Relaxed structures from a DFT study of gaseous CF2I; name: difluoroiodomethyl radical

They can include metastable forms and fragments. An ion may have rearranged or come apart. Learned potentials proposed many of the starting structures.

The neutral form of CF2I (1 C, 2 F and 1 I atoms, doublet), relaxed in ωB97X-D3(BJ):
4
pbc="F F F"
C 0.158 -0.324 0.013
F -1.02 -0.89 0.214
F 0.707 -0.017 1.175
I 0.155 1.231 -1.401

The cation of CF2I (1 C, 2 F and 1 I atoms, charge +1, singlet), relaxed in ωB97X-D3(BJ):
4
pbc="F F F"
C -0.013 -0.102 0.116
F -0.915 -0.977 0.164
F 0.779 -0.128 1.093
I 0.148 1.207 -1.374

The anion of CF2I (1 C, 2 F and 1 I atoms, charge -1, singlet), relaxed in ωB97X-D3(BJ):
4
pbc="F F F"
C 0.405 -0.595 0.259
F -0.84 -1.068 0.277
F 0.425 0.237 1.298
I 0.009 1.426 -1.835
